Relaxed structures from a DFT study of an O vacancy in amorphous In-Zn oxide (In:Zn = 1:3)

They can include metastable forms and reference structures, such as a clean host or a free molecule. Learned potentials proposed many of the starting structures, and made any amorphous part.

A periodic cell (In18O80Zn54, charge +2), relaxed in r2SCAN:
152
Lattice="12.3602 0 0 0 12.3602 0 0 0 12.3602" pbc="T T T"
O 11.113 10.024 0.198
Zn 3.647 1.477 0.439
O 5.011 6.851 0.415
O 0.926 8.168 0.506
Zn 0.707 10.107 0.629
O 2.543 5.165 0.735
O 11.549 3.425 0.845
In 1.286 3.474 0.76
O 6.788 4.228 0.816
O 1.598 1.39 0.894
O 6.523 0.828 0.974
Zn 8.741 3.903 0.985
O 3.951 11.884 0.961
O 9.355 5.757 1.079
Zn 11.359 7.749 1.088
O 10.404 0.071 1.291
Zn 8.448 0.449 1.349
Zn 4.149 8.459 1.344
Zn 1.667 6.7 1.539
O 4.252 2.663 1.701
Zn 6.023 5.803 1.743
Zn 6.163 2.604 1.772
Zn 10.95 1.844 1.939
Zn 10.341 10.558 1.949
Zn 2.253 12.168 1.932
O 8.991 2.298 2.026
Zn 10.996 4.897 1.968
In 7.358 9.065 2.147
Zn 3.497 4.286 2.322
O 12.254 6.29 2.349
In 5.602 11.788 2.289
O 9.91 8.51 2.352
O 5.287 9.649 2.441
O 7.764 11.162 2.373
O 1.188 10.647 2.453
O 7.214 7.04 2.715
O 2.958 7.655 2.682
O 1.656 3.84 2.849
Zn 9.113 6.517 2.865
O 4.842 5.189 3.303
Zn 1.811 9.027 3.359
O 9.775 4.644 3.528
O 11.989 1.778 3.573
O 2.49 0.554 3.703
O 6.632 2.264 3.74
Zn 1.509 2.213 3.822
Zn 0.825 5.316 3.834
O 10.237 10.886 3.895
In 8.537 3.026 3.988
Zn 3.777 6.608 4.227
Zn 11.059 0.219 4.314
Zn 8.286 11.001 4.348
In 10.624 8.826 4.406
O 7.287 9.285 4.427
O 5.299 11.978 4.407
Zn 5.626 3.84 4.481
Zn 1.617 11.329 4.499
O 0.32 8.735 4.586
In 5.153 9.77 4.774
O 9.438 7.113 4.859
In 7.2 7.16 4.948
O 2.954 9.912 4.935
O 9.804 1.71 5.006
O 7.255 4.903 4.986
Zn 3.713 0.973 5.083
O 2.125 6.008 5.111
O 11.985 4.593 5.227
O 5.111 7.638 5.184
Zn 11.464 2.743 5.302
Zn 10.237 5.394 5.303
O 0.166 12.045 5.559
In 6.385 0.968 5.741
O 4.737 2.564 5.711
O 1.912 2.634 5.777
Zn 1.408 7.692 5.766
O 7.942 11.875 6.014
O 10.186 9.343 6.473
O 7.642 2.446 6.641
Zn 9.183 1.091 6.737
Zn 0.626 5.183 6.695
Zn 11.615 10.697 6.678
O 2.961 12.35 6.66
In 1.099 1.082 6.885
In 3.355 3.691 6.95
In 7.676 4.69 7.003
O 7.178 6.898 7.126
O 12.273 7.003 7.093
O 5.109 9.753 7.067
In 3.005 10.183 7.123
O 9.733 5.041 7.177
Zn 10.419 7.523 7.213
Zn 5.101 7.656 7.194
O 11.652 2.252 7.282
O 2.639 8.024 7.401
Zn 8.832 10.583 7.365
O 4.378 5.545 7.457
O 10.262 11.95 7.455
O 0.87 10.169 7.616
O 5.906 0.427 7.875
O 1.764 4.714 8.091
Zn 10.543 3.611 8.241
Zn 0.786 8.252 8.241
Zn 3.992 0.451 8.301
Zn 2.858 6.378 8.435
Zn 7.044 2.068 8.494
Zn 6.036 10.86 8.46
O 3.54 2.37 8.606
O 9.333 1.978 8.848
O 6.862 4.159 8.799
O 7.767 9.883 8.91
O 0.904 0.67 8.98
In 11.084 0.722 8.978
In 7.74 7.708 8.998
Zn 5.412 5.499 9.078
O 9.9 7.772 9.071
O 3.204 11.095 9.17
O 5.665 7.467 9.454
In 1.055 10.948 9.588
O 11.338 4.607 9.827
Zn 2.114 1.947 9.927
Zn 1.014 4.833 9.922
O 0.69 8.825 10.05
O 11.232 11.064 9.986
Zn 4.723 2.64 10.184
Zn 10.15 6.069 10.188
O 2.403 6.301 10.355
O 6.641 2.056 10.453
O 8.14 6.165 10.552
In 10.999 9.047 10.571
O 5.803 11.129 10.589
Zn 8.743 1.588 10.701
O 4.99 4.488 10.726
O 3.7 1.089 10.932
Zn 7.619 10.353 10.944
O 1.213 3.235 11.011
In 7.164 4.267 10.985
O 11.256 1.284 11.051
Zn 2.048 8.023 11.244
Zn 11.053 3.282 11.28
Zn 5.493 8.08 11.31
In 3.751 11.128 11.276
Zn 6.375 0.408 11.448
O 8.485 12.118 11.42
O 9.039 3.341 11.464
O 1.506 11.348 11.638
Zn 3.793 5.636 11.714
O 10.548 7.373 11.68
Zn 0.541 0.71 11.848
O 3.726 9.042 11.788
Zn 10.458 11.802 11.754
Zn 8.625 7.147 12.237
O 7.42 8.778 12.208

A periodic cell (In18O80Zn54, charge +2), relaxed in HSE06:
152
Lattice="12.3602 0 0 0 12.3602 0 0 0 12.3602" pbc="T T T"
O 11.117 10.041 0.182
Zn 3.635 1.461 0.445
O 4.998 6.854 0.415
O 0.93 8.159 0.499
Zn 0.707 10.098 0.62
O 2.537 5.146 0.728
O 11.552 3.419 0.847
In 1.279 3.47 0.76
O 6.795 4.239 0.804
O 1.594 1.394 0.897
O 6.513 0.815 0.986
Zn 8.739 3.913 0.972
O 3.951 11.877 0.961
O 9.37 5.765 1.088
Zn 11.372 7.719 1.09
O 10.39 0.06 1.297
Zn 4.133 8.459 1.34
Zn 8.439 0.436 1.351
Zn 1.669 6.687 1.531
O 4.27 2.672 1.665
Zn 6.017 5.807 1.745
Zn 6.172 2.606 1.765
Zn 10.944 1.833 1.935
Zn 10.338 10.545 1.947
Zn 2.252 12.165 1.935
O 8.986 2.3 2.014
Zn 10.992 4.885 1.981
In 7.308 9.069 2.149
Zn 3.499 4.268 2.314
O 12.269 6.261 2.343
In 5.592 11.786 2.294
O 9.964 8.507 2.358
O 5.264 9.658 2.446
O 1.195 10.642 2.443
O 7.742 11.142 2.37
O 7.215 7.057 2.712
O 2.946 7.655 2.679
O 1.66 3.825 2.843
Zn 9.113 6.535 2.865
O 4.833 5.184 3.302
Zn 1.8 9.027 3.357
O 9.755 4.636 3.532
O 11.973 1.773 3.579
O 2.496 0.554 3.704
O 6.647 2.289 3.742
Zn 1.491 2.2 3.819
Zn 0.833 5.296 3.838
O 10.226 10.88 3.899
In 8.552 3.006 3.97
Zn 3.78 6.611 4.223
Zn 11.051 0.213 4.331
In 10.632 8.829 4.402
O 7.26 9.282 4.427
Zn 8.276 10.984 4.35
O 5.31 11.98 4.404
Zn 5.643 3.853 4.495
Zn 1.629 11.333 4.505
O 0.316 8.745 4.592
O 9.437 7.125 4.85
In 5.143 9.773 4.782
O 2.956 9.91 4.948
O 9.797 1.716 5.014
O 7.244 4.936 5.01
In 7.2 7.167 4.955
Zn 3.697 0.988 5.099
O 2.116 6.028 5.108
O 11.978 4.593 5.227
O 5.116 7.644 5.186
Zn 11.46 2.744 5.312
Zn 10.226 5.397 5.299
O 0.171 12.047 5.56
In 6.385 0.968 5.742
O 4.743 2.564 5.715
O 1.933 2.608 5.784
Zn 1.409 7.708 5.772
O 7.939 11.881 6.011
O 10.19 9.354 6.461
O 7.627 2.442 6.645
Zn 9.178 1.092 6.743
Zn 0.633 5.21 6.68
Zn 11.623 10.702 6.684
O 2.949 12.344 6.667
In 1.094 1.074 6.886
In 3.358 3.672 6.962
In 7.682 4.69 7.002
O 7.187 6.91 7.134
O 12.279 7.02 7.107
O 5.097 9.761 7.065
In 3.005 10.186 7.13
O 9.726 5.007 7.163
Zn 10.441 7.569 7.233
Zn 5.115 7.67 7.193
O 11.663 2.24 7.285
O 2.645 8.029 7.413
Zn 8.84 10.591 7.367
O 4.375 5.517 7.461
O 10.269 11.952 7.461
O 0.881 10.178 7.623
O 5.898 0.421 7.866
O 1.759 4.701 8.077
Zn 10.543 3.6 8.243
Zn 3.987 0.45 8.3
Zn 0.811 8.266 8.25
Zn 2.861 6.358 8.422
Zn 7.019 2.073 8.484
Zn 6.037 10.859 8.459
O 3.552 2.371 8.611
O 9.351 1.961 8.843
O 6.882 4.167 8.797
O 7.762 9.879 8.912
O 0.904 0.668 8.976
In 11.092 0.713 8.979
In 7.746 7.71 8.998
Zn 5.433 5.503 9.065
O 9.898 7.789 9.081
O 3.199 11.094 9.177
O 5.68 7.469 9.453
In 1.056 10.953 9.588
O 11.332 4.603 9.833
Zn 2.122 1.948 9.919
Zn 1.014 4.817 9.912
O 11.24 11.057 9.976
O 0.692 8.839 10.054
Zn 4.726 2.648 10.198
Zn 10.155 6.079 10.192
O 2.403 6.298 10.345
O 6.644 2.058 10.444
O 8.14 6.173 10.553
In 11.018 9.053 10.584
O 5.792 11.136 10.598
Zn 8.735 1.596 10.683
O 5.009 4.496 10.719
O 3.707 1.093 10.933
Zn 7.601 10.359 10.948
O 11.259 1.271 11.046
O 1.219 3.227 11.016
In 7.17 4.276 10.979
Zn 2.049 8.021 11.233
Zn 11.049 3.273 11.283
Zn 5.485 8.076 11.309
In 3.748 11.129 11.274
O 8.476 12.124 11.417
Zn 6.371 0.417 11.453
O 9.031 3.346 11.455
O 1.511 11.349 11.629
Zn 3.79 5.622 11.709
O 10.551 7.386 11.676
Zn 10.444 11.805 11.75
Zn 0.548 0.708 11.846
O 3.726 9.051 11.782
Zn 8.633 7.156 12.236
O 7.416 8.784 12.226

A periodic cell (In18O80Zn54, charge +2), relaxed in r2SCAN:
152
Lattice="12.3602 0 0 0 12.3602 0 0 0 12.3602" pbc="T T T"
O 11.102 9.884 0.095
O 4.98 6.969 0.414
O 1.136 8.044 0.47
Zn 3.544 1.54 0.567
Zn 0.665 9.988 0.559
In 1.192 3.615 0.839
O 2.871 4.908 0.786
O 6.366 0.916 0.9
O 11.477 3.343 0.878
O 6.781 4.287 0.884
O 3.865 11.851 0.946
O 1.604 1.475 1.033
Zn 11.683 7.053 0.976
Zn 8.747 3.817 1.054
Zn 8.229 0.298 1.159
Zn 4.064 8.592 1.35
O 11.278 12.311 1.31
Zn 2.078 6.554 1.409
O 9.544 5.498 1.51
O 8.793 8.451 1.489
Zn 10.968 1.76 1.845
Zn 6.158 2.681 1.805
Zn 5.937 5.879 1.786
Zn 10.361 9.591 1.839
O 8.984 1.97 1.873
O 0.326 5.614 1.932
Zn 2.196 12.055 1.919
O 4.309 2.268 2.105
Zn 11.026 4.614 2.374
In 7.103 9.176 2.438
O 0.995 10.625 2.433
O 7.565 11.287 2.374
In 5.446 11.98 2.353
Zn 3.595 3.982 2.491
O 11.545 8.146 2.596
O 5.111 9.79 2.573
Zn 8.849 6.758 2.683
O 2.886 7.751 2.718
Zn 1.11 8.656 2.937
O 1.752 3.627 2.957
O 6.922 7.122 2.976
O 4.775 5.219 3.315
Zn 11.667 11.91 3.361
O 11.792 1.591 3.628
O 10.268 10.487 3.605
O 2.441 0.294 3.747
Zn 1.403 1.919 3.687
O 6.662 2.509 3.764
Zn 1.169 5.295 3.776
In 8.689 2.329 3.924
O 10.039 3.836 3.962
Zn 3.962 6.744 4.232
Zn 8.504 11.125 4.184
Zn 1.645 10.923 4.498
O 5.321 12.126 4.502
Zn 5.7 4.054 4.609
O 9.437 7.07 4.559
In 10.896 8.624 4.591
O 7.306 9.53 4.613
O 0.574 9.035 4.832
O 8.459 0.514 5.021
Zn 3.662 0.986 5.032
O 12.105 4.892 5.032
In 5.184 9.943 4.961
Zn 11.687 2.977 5.061
O 2.243 6.208 5.116
O 7.073 5.228 5.247
Zn 10.221 5.391 5.165
In 7.254 7.34 5.187
O 3.082 9.834 5.221
O 0.138 11.901 5.324
O 5.153 7.782 5.454
Zn 2.054 8.074 5.621
In 6.414 1.264 5.658
O 1.658 2.584 5.72
O 4.638 2.633 5.659
O 10.24 9.29 6.508
Zn 11.624 10.697 6.532
O 7.903 2.576 6.574
Zn 0.609 5.629 6.559
O 2.91 0.131 6.681
In 0.875 0.951 6.732
Zn 9.465 1.244 6.664
O 11.262 2.193 6.839
In 3.123 3.647 6.888
In 7.907 4.798 7.035
O 9.96 5.066 7.099
O 12.034 7.198 7.075
O 7.993 7.106 7.245
O 5.101 10.021 7.204
In 2.991 10.41 7.292
O 4.224 5.375 7.429
Zn 10.106 7.304 7.354
Zn 4.835 7.988 7.419
O 10.21 11.937 7.405
O 2.727 8.123 7.568
O 0.859 10.335 7.639
O 6.006 0.629 7.736
Zn 9.177 10.329 7.709
O 1.55 4.777 7.98
Zn 0.698 8.387 8.071
Zn 4.044 0.649 8.193
Zn 10.668 3.571 8.153
Zn 2.811 6.313 8.415
Zn 7.239 2.179 8.469
Zn 6.104 11.112 8.472
O 3.401 2.436 8.649
O 7.011 4.247 8.779
O 0.695 0.774 8.871
O 9.318 1.936 8.934
Zn 5.441 5.435 8.875
O 7.756 10.083 8.869
In 10.92 0.563 9.129
O 5.571 7.433 9.2
In 7.693 7.866 9.245
O 3.102 11.36 9.236
O 9.866 7.824 9.251
In 0.949 11.04 9.639
O 11.276 4.509 9.789
Zn 0.961 4.787 9.86
Zn 1.976 1.921 9.976
O 0.743 8.851 9.973
O 11.139 10.963 9.979
Zn 4.651 2.801 10.115
Zn 10.085 5.947 10.258
O 6.64 2.161 10.396
O 2.409 6.235 10.353
O 5.739 11.363 10.507
O 5.07 4.591 10.647
In 11.086 8.872 10.604
O 8.155 6.167 10.729
Zn 8.686 1.595 10.823
Zn 7.554 10.6 10.873
In 7.177 4.312 11.022
O 11.184 1.206 11.134
O 3.77 1.27 11.052
O 1.134 3.273 11.058
Zn 2.106 8.02 11.114
Zn 5.408 8.119 11.183
Zn 11.075 3.207 11.292
O 7.302 8.728 11.271
In 3.689 11.187 11.271
Zn 5.924 0.694 11.412
O 9.024 3.351 11.534
O 8.578 12.125 11.604
Zn 3.85 5.651 11.67
O 10.645 7.139 11.747
O 3.735 9.102 11.712
O 1.443 11.362 11.683
Zn 10.483 11.669 11.912
Zn 8.652 7.444 12.19
Zn 0.322 0.603 12.29

A periodic cell (In18O80Zn54, charge +2), relaxed in HSE06:
152
Lattice="12.3602 0 0 0 12.3602 0 0 0 12.3602" pbc="T T T"
O 11.076 9.892 0.081
O 4.981 6.969 0.409
O 1.118 8.058 0.468
Zn 3.547 1.526 0.566
Zn 0.636 10.001 0.556
In 1.196 3.603 0.838
O 2.839 4.921 0.771
O 6.352 0.896 0.914
O 11.492 3.335 0.881
O 6.795 4.29 0.877
O 3.871 11.838 0.948
O 1.609 1.475 1.023
Zn 8.755 3.83 1.044
Zn 11.663 7.054 0.987
Zn 8.217 0.293 1.157
Zn 4.061 8.585 1.347
O 11.27 12.313 1.29
Zn 2.044 6.561 1.407
O 9.568 5.489 1.547
O 8.768 8.456 1.49
Zn 10.961 1.754 1.849
Zn 6.165 2.676 1.8
Zn 5.942 5.881 1.788
Zn 10.337 9.599 1.83
O 8.978 1.969 1.876
Zn 2.202 12.062 1.921
O 0.316 5.628 1.951
O 4.312 2.317 2.063
In 5.453 11.947 2.35
Zn 11.041 4.594 2.392
O 0.984 10.643 2.434
O 7.561 11.271 2.374
Zn 3.587 4.01 2.465
In 7.103 9.166 2.47
O 11.524 8.169 2.592
O 5.122 9.778 2.573
Zn 8.862 6.77 2.687
O 2.869 7.756 2.707
O 1.749 3.632 2.946
Zn 1.094 8.672 2.933
O 6.936 7.118 2.991
O 4.773 5.224 3.316
Zn 11.683 11.901 3.347
O 11.809 1.581 3.621
O 10.259 10.498 3.605
O 2.455 0.304 3.743
Zn 1.414 1.928 3.694
O 6.661 2.516 3.771
Zn 1.164 5.284 3.79
In 8.672 2.324 3.912
O 10.034 3.803 3.983
Zn 3.954 6.749 4.226
Zn 8.494 11.137 4.18
Zn 1.659 10.939 4.504
O 5.335 12.119 4.493
Zn 5.701 4.059 4.61
O 9.451 7.073 4.57
In 10.884 8.643 4.577
O 7.296 9.529 4.624
O 0.556 9.037 4.828
O 8.454 0.53 5.019
Zn 3.668 0.975 5.048
O 12.102 4.867 5.038
In 5.182 9.943 4.972
Zn 11.662 2.954 5.063
O 2.234 6.227 5.111
Zn 10.22 5.379 5.168
In 7.254 7.333 5.193
O 3.085 9.838 5.229
O 7.066 5.234 5.272
O 0.154 11.909 5.336
O 5.16 7.789 5.449
Zn 2.037 8.086 5.624
In 6.414 1.271 5.658
O 1.694 2.566 5.733
O 4.649 2.624 5.671
O 10.257 9.286 6.499
Zn 11.64 10.695 6.533
O 7.893 2.573 6.583
Zn 0.611 5.621 6.556
O 2.91 0.116 6.69
In 0.886 0.952 6.731
Zn 9.464 1.244 6.675
O 11.272 2.184 6.848
In 3.136 3.627 6.908
In 7.904 4.796 7.041
O 9.943 5.057 7.1
O 12.044 7.177 7.114
O 7.992 7.109 7.245
O 5.086 10.025 7.2
In 2.987 10.407 7.297
O 4.224 5.347 7.443
Zn 10.114 7.313 7.358
Zn 4.828 7.997 7.415
O 10.217 11.934 7.407
O 2.728 8.119 7.568
O 0.869 10.327 7.649
O 6.005 0.622 7.725
Zn 9.198 10.323 7.709
O 1.557 4.761 7.978
Zn 0.707 8.385 8.085
Zn 4.044 0.64 8.195
Zn 10.662 3.573 8.157
Zn 2.81 6.298 8.408
Zn 7.236 2.179 8.467
Zn 6.111 11.108 8.46
O 3.413 2.427 8.659
O 7.017 4.25 8.78
O 0.699 0.765 8.858
O 9.335 1.922 8.926
Zn 5.451 5.44 8.881
O 7.758 10.08 8.851
In 10.934 0.559 9.117
O 5.581 7.435 9.19
In 7.694 7.868 9.235
O 3.095 11.343 9.243
O 9.86 7.846 9.257
In 0.95 11.036 9.639
O 11.276 4.515 9.796
Zn 0.961 4.789 9.86
Zn 1.978 1.923 9.966
O 0.73 8.86 9.983
O 11.149 10.966 9.968
Zn 4.663 2.796 10.126
Zn 10.081 5.956 10.27
O 6.653 2.16 10.399
O 2.412 6.245 10.35
O 5.73 11.36 10.505
In 11.086 8.876 10.605
O 5.082 4.586 10.653
O 8.147 6.168 10.718
Zn 8.692 1.606 10.811
Zn 7.546 10.608 10.849
In 7.182 4.316 11.02
O 11.191 1.206 11.113
O 3.795 1.256 11.052
O 1.147 3.272 11.059
Zn 2.098 8.027 11.117
Zn 5.409 8.122 11.177
O 7.302 8.734 11.247
Zn 11.079 3.204 11.293
In 3.688 11.183 11.27
Zn 5.923 0.692 11.413
O 9.025 3.362 11.526
O 8.57 12.134 11.601
Zn 3.849 5.644 11.668
O 10.629 7.158 11.749
O 3.737 9.108 11.708
O 1.441 11.362 11.675
Zn 10.476 11.68 11.887
Zn 8.641 7.478 12.168
Zn 0.319 0.602 12.29

A periodic cell (In18O80Zn54, charge +2), relaxed in r2SCAN:
152
Lattice="12.3602 0 0 0 12.3602 0 0 0 12.3602" pbc="T T T"
O 11.156 9.954 0.265
O 4.995 6.851 0.436
O 0.918 8.098 0.42
Zn 0.823 10.007 0.403
Zn 3.596 1.421 0.511
In 1.291 3.479 0.754
O 11.552 3.461 0.826
O 6.758 4.202 0.822
O 2.538 5.181 0.763
O 1.544 1.376 0.925
O 6.511 0.808 0.985
Zn 8.706 3.832 0.981
O 9.311 5.682 0.987
O 3.865 11.825 1.024
Zn 11.297 7.876 1.071
O 10.546 0.143 1.24
Zn 8.502 0.378 1.38
Zn 4.166 8.475 1.365
Zn 1.656 6.728 1.558
O 4.216 2.639 1.743
Zn 6.131 2.575 1.775
Zn 6.012 5.796 1.753
Zn 10.992 4.986 1.867
Zn 10.971 1.913 1.952
Zn 2.129 12.12 1.975
O 8.995 2.253 2.05
Zn 11.164 10.862 2.086
In 7.487 9.067 2.167
Zn 3.478 4.28 2.347
O 0.892 10.651 2.293
In 5.588 11.76 2.287
O 12.239 6.339 2.351
O 9.795 8.313 2.424
O 5.355 9.619 2.448
O 7.738 11.196 2.401
O 7.202 7.021 2.741
O 2.89 7.777 2.685
O 1.63 3.833 2.85
Zn 9.066 6.447 2.789
O 4.81 5.215 3.31
Zn 1.704 9.157 3.353
O 9.759 4.699 3.489
O 11.96 1.799 3.607
O 2.471 0.531 3.708
O 6.623 2.278 3.743
Zn 1.476 2.202 3.81
Zn 0.795 5.327 3.81
O 10.315 10.917 3.848
In 8.528 3.054 3.986
Zn 3.743 6.675 4.191
Zn 8.34 11.032 4.305
Zn 11.041 0.266 4.412
In 10.548 8.824 4.382
O 7.362 9.281 4.443
O 5.276 11.969 4.407
Zn 5.622 3.867 4.471
O 0.255 8.791 4.583
In 5.199 9.762 4.761
Zn 1.798 11.425 4.815
O 2.957 9.879 4.933
O 7.273 4.888 4.982
In 7.237 7.153 4.958
Zn 3.691 1.095 5.065
O 9.783 1.757 5.051
O 2.099 6.048 5.072
O 11.989 4.592 5.22
O 9.469 7.132 5.154
O 5.131 7.638 5.15
Zn 11.453 2.763 5.346
Zn 10.226 5.358 5.3
O 0.179 12.106 5.604
In 6.384 0.947 5.71
O 4.757 2.601 5.728
Zn 1.348 7.712 5.723
O 1.978 2.602 5.761
O 7.968 11.885 5.979
O 10.178 9.431 6.439
O 2.929 12.315 6.599
O 7.594 2.423 6.658
Zn 0.605 5.232 6.689
Zn 11.621 10.715 6.654
Zn 9.154 1.111 6.776
In 1.107 1.139 6.938
In 3.368 3.701 6.975
In 7.647 4.654 7.013
O 7.137 6.869 7.138
O 12.212 7.025 7.056
Zn 10.316 7.544 7.085
O 5.13 9.708 7.066
O 9.7 4.925 7.155
Zn 5.124 7.599 7.155
In 3.039 10.114 7.161
O 11.674 2.27 7.312
Zn 8.828 10.603 7.35
O 2.591 8.005 7.385
O 4.381 5.559 7.471
O 10.266 11.972 7.464
O 0.879 10.172 7.593
O 5.891 0.385 7.846
O 1.755 4.712 8.064
Zn 3.982 0.427 8.248
Zn 0.724 8.252 8.205
Zn 10.519 3.585 8.27
Zn 2.844 6.384 8.424
Zn 6.994 2.04 8.495
Zn 6.039 10.837 8.466
O 3.527 2.331 8.61
O 9.312 1.953 8.848
O 6.811 4.134 8.803
O 7.774 9.886 8.912
O 0.907 0.662 9.001
In 11.081 0.716 8.992
In 7.733 7.705 8.991
O 9.898 7.754 9.002
Zn 5.402 5.513 9.112
O 3.221 11.091 9.152
O 5.671 7.466 9.493
In 1.058 10.942 9.557
O 11.34 4.595 9.831
Zn 1.019 4.796 9.906
Zn 2.132 1.894 9.979
O 0.697 8.822 10.024
O 11.225 11.043 10.02
Zn 10.149 6.068 10.14
Zn 4.712 2.62 10.204
O 2.421 6.258 10.338
O 6.631 2.023 10.448
O 8.141 6.133 10.509
In 10.991 9.02 10.53
O 5.807 11.118 10.602
Zn 8.743 1.54 10.703
O 4.978 4.468 10.743
O 3.716 1.073 10.989
O 11.225 1.292 11.033
O 1.251 3.226 11.017
In 7.157 4.242 10.98
Zn 7.618 10.334 10.959
Zn 2.077 7.975 11.191
Zn 11.018 3.283 11.281
Zn 5.503 8.082 11.341
In 3.758 11.132 11.28
Zn 6.366 0.398 11.473
O 9.013 3.295 11.461
O 8.491 12.088 11.479
O 1.519 11.385 11.583
Zn 3.793 5.618 11.739
O 10.517 7.377 11.652
O 3.715 9.045 11.788
Zn 10.441 11.716 11.782
Zn 0.468 0.708 11.887
Zn 8.601 7.115 12.197
O 7.425 8.757 12.208

A periodic cell (In18O80Zn54, charge +2), relaxed in HSE06:
152
Lattice="12.3602 0 0 0 12.3602 0 0 0 12.3602" pbc="T T T"
O 11.151 9.961 0.25
O 4.986 6.851 0.437
O 0.916 8.097 0.41
Zn 0.812 10.006 0.398
Zn 3.587 1.399 0.518
In 1.289 3.474 0.754
O 11.559 3.453 0.826
O 6.765 4.21 0.813
O 2.528 5.167 0.755
O 1.543 1.378 0.928
O 6.5 0.793 0.998
Zn 8.704 3.841 0.971
O 9.324 5.691 0.995
O 3.866 11.813 1.028
Zn 11.3 7.86 1.066
O 10.535 0.14 1.237
Zn 8.494 0.369 1.382
Zn 4.16 8.475 1.365
Zn 1.653 6.724 1.544
O 4.23 2.654 1.699
Zn 6.137 2.574 1.77
Zn 6.01 5.8 1.757
Zn 10.989 4.974 1.874
Zn 10.963 1.907 1.951
O 8.99 2.257 2.044
Zn 2.129 12.118 1.985
Zn 11.149 10.858 2.079
In 7.467 9.066 2.178
Zn 3.48 4.268 2.335
O 12.246 6.32 2.343
O 0.891 10.65 2.28
In 5.586 11.748 2.292
O 9.813 8.32 2.431
O 7.728 11.179 2.399
O 5.351 9.62 2.455
O 7.207 7.031 2.747
O 2.88 7.778 2.679
O 1.634 3.821 2.844
Zn 9.071 6.459 2.793
O 4.801 5.209 3.31
Zn 1.694 9.159 3.347
O 9.743 4.691 3.492
O 11.946 1.795 3.614
O 2.479 0.536 3.714
O 6.634 2.3 3.748
Zn 1.458 2.193 3.807
Zn 0.798 5.313 3.81
O 10.31 10.916 3.849
In 8.537 3.042 3.973
Zn 3.743 6.677 4.185
Zn 8.333 11.019 4.308
Zn 11.035 0.264 4.43
In 10.552 8.828 4.379
O 7.345 9.276 4.447
O 5.298 11.961 4.404
Zn 5.637 3.881 4.484
O 0.246 8.795 4.576
In 5.194 9.761 4.766
Zn 1.818 11.439 4.836
O 2.958 9.879 4.945
O 7.271 4.91 5.003
In 7.239 7.158 4.965
Zn 3.664 1.129 5.092
O 9.775 1.769 5.058
O 2.087 6.068 5.069
O 9.47 7.142 5.146
O 5.137 7.642 5.149
O 11.985 4.593 5.22
Zn 10.22 5.363 5.298
Zn 11.446 2.767 5.355
O 0.183 12.11 5.61
In 6.383 0.943 5.707
O 4.762 2.61 5.739
Zn 1.344 7.732 5.724
O 2 2.581 5.774
O 7.967 11.893 5.977
O 10.18 9.439 6.427
O 2.918 12.31 6.607
O 7.577 2.415 6.663
Zn 0.624 5.259 6.666
Zn 11.626 10.719 6.66
Zn 9.15 1.114 6.783
In 1.099 1.134 6.939
In 3.374 3.689 6.995
In 7.656 4.647 7.014
O 9.696 4.9 7.143
O 7.146 6.875 7.144
O 12.216 7.039 7.061
Zn 5.139 7.602 7.149
Zn 10.326 7.568 7.088
O 5.117 9.708 7.064
In 3.04 10.11 7.169
O 11.684 2.262 7.313
O 2.589 8.01 7.397
Zn 8.836 10.608 7.351
O 4.379 5.543 7.48
O 10.272 11.974 7.472
O 0.888 10.181 7.598
O 5.879 0.375 7.834
O 1.754 4.704 8.05
Zn 0.736 8.264 8.208
Zn 3.976 0.422 8.25
Zn 10.525 3.579 8.272
Zn 2.845 6.372 8.416
Zn 6.958 2.042 8.484
Zn 6.037 10.831 8.465
O 3.542 2.332 8.619
O 9.335 1.941 8.843
O 6.828 4.14 8.801
O 7.769 9.88 8.912
O 0.909 0.659 8.995
In 11.089 0.71 8.992
In 7.739 7.705 8.99
O 9.894 7.767 9.005
Zn 5.424 5.517 9.105
O 3.215 11.086 9.155
O 5.69 7.467 9.497
In 1.059 10.945 9.555
O 11.337 4.592 9.838
Zn 1.023 4.783 9.899
Zn 2.14 1.892 9.973
O 0.694 8.834 10.024
O 11.231 11.035 10.014
Zn 10.153 6.077 10.139
Zn 4.714 2.625 10.226
O 2.422 6.258 10.332
O 6.634 2.022 10.44
O 8.141 6.136 10.509
In 11.005 9.025 10.537
O 5.794 11.122 10.611
Zn 8.732 1.547 10.682
O 4.997 4.473 10.739
O 3.722 1.07 10.989
O 11.233 1.28 11.026
O 1.264 3.219 11.022
In 7.163 4.247 10.974
Zn 7.6 10.338 10.963
Zn 2.075 7.976 11.182
Zn 11.014 3.272 11.283
Zn 5.501 8.078 11.345
In 3.754 11.129 11.28
Zn 6.364 0.404 11.478
O 9.005 3.298 11.454
O 8.481 12.094 11.471
O 10.517 7.39 11.643
O 1.522 11.382 11.572
Zn 3.792 5.607 11.736
O 3.716 9.052 11.785
Zn 10.426 11.719 11.773
Zn 0.474 0.701 11.89
Zn 8.608 7.12 12.193
O 7.424 8.761 12.223
